Relaxed structures: Fm-3m Ag(100) on Ima2 Sr2In2O5(100)

4 cells of Ag(100) on 1 of Sr2In2O5(100), with [01-1] along [001]; the film is strained by +4.9% and +0.8% in the plane and −4.1% along its normal. The learned potential PET-MAD placed the film on the substrate, for up to three pairs of terminations. DFT then relaxed up to 6 Å on each side of the interface, with the rest of the substrate held and the rest of the film rigid, and the same atoms of each slab alone.

The interface (Ag24In12O30Sr12), relaxed in r2SCAN+rVV10:
78
Lattice="5.8194 0 0 0 6.0588 0 0 0 50.4" pbc="T T F"
O 2.901 3.75 7.31
In 2.843 5.621 7.645
O 2.644 0.558 9.328
O 5.486 2.569 9.521
Sr 3.045 2.961 9.704
Sr 0.003 0.275 10
O 1.442 4.578 11.331
O 4.338 4.659 11.343
In 5.775 3.071 11.532
In 2.863 0.038 11.675
O 1.397 1.531 11.88
O 4.327 1.492 11.961
Sr 2.935 3.174 13.296
Sr 0.026 5.915 13.296
O 5.522 3.508 13.79
O 2.612 5.58 13.79
In 3.099 0.377 15.562
O 5.189 0.711 15.562
O 2.279 2.318 15.562
In 0.189 2.652 15.562
O 5.522 3.508 17.333
O 2.612 5.58 17.333
Sr 2.935 3.174 17.827
Sr 0.026 5.915 17.827
O 4.338 1.479 19.258
O 1.429 1.55 19.258
In 2.86 0 19.525
In 5.77 3.029 19.525
O 1.429 4.509 19.792
O 4.338 4.579 19.792
Sr 0.026 0.144 21.223
Sr 2.935 2.885 21.223
O 2.612 0.479 21.717
O 5.522 2.551 21.717
In 0.189 3.407 23.488
O 2.279 3.741 23.488
O 5.189 5.347 23.488
In 3.099 5.682 23.488
O 2.612 0.479 25.26
O 5.522 2.551 25.26
Sr 0.009 0.162 25.727
Sr 2.916 2.885 25.779
O 4.308 4.553 27.138
O 1.365 4.559 27.168
In 2.857 6.034 27.393
In 5.767 3.012 27.519
O 4.362 1.409 27.709
O 1.466 1.55 27.705
Sr 0.03 5.824 29.076
Sr 3.002 3.066 29.302
O 5.493 3.498 29.591
O 2.634 5.57 29.586
In 2.944 0.037 31.468
O 2.88 2.104 31.617
Ag 1.381 2.199 33.229
Ag 4.438 2.219 33.199
Ag 4.437 5.093 33.446
Ag 1.423 5.087 33.463
Ag 0.007 0.683 35.257
Ag 2.922 0.654 35.259
Ag 0.005 3.556 35.32
Ag 2.924 3.566 35.326
Ag 1.46 5.153 37.209
Ag 4.378 5.154 37.21
Ag 1.47 2.098 37.284
Ag 4.368 2.097 37.284
Ag 0.009 0.594 39.21
Ag 2.918 0.594 39.21
Ag 0.009 3.624 39.21
Ag 2.918 3.624 39.21
Ag 1.461 2.108 41.179
Ag 4.37 2.108 41.179
Ag 1.461 5.137 41.179
Ag 4.37 5.137 41.179
Ag 0.005 0.594 43.096
Ag 2.914 0.594 43.096
Ag 0.005 3.624 43.096
Ag 2.914 3.624 43.096

The strained slab of Fm-3m Ag(100) alone (Ag24), relaxed in r2SCAN+rVV10:
24
Lattice="5.8194 0 0 0 6.0588 0 0 0 23.04" pbc="T T F"
Ag 1.458 2.101 6.657
Ag 4.367 2.101 6.657
Ag 1.458 5.13 6.657
Ag 4.367 5.13 6.657
Ag 0.004 0.585 8.575
Ag 2.914 0.585 8.575
Ag 0.004 3.615 8.575
Ag 2.914 3.615 8.575
Ag 1.46 2.099 10.543
Ag 4.369 2.099 10.543
Ag 1.46 5.129 10.543
Ag 4.369 5.129 10.543
Ag 0.006 0.585 12.496
Ag 2.916 0.585 12.496
Ag 0.006 3.614 12.496
Ag 2.916 3.614 12.496
Ag 1.458 2.099 14.465
Ag 4.368 2.099 14.465
Ag 1.458 5.128 14.465
Ag 4.368 5.128 14.465
Ag 0.002 0.585 16.383
Ag 2.912 0.585 16.383
Ag 0.002 3.614 16.383
Ag 2.912 3.614 16.383
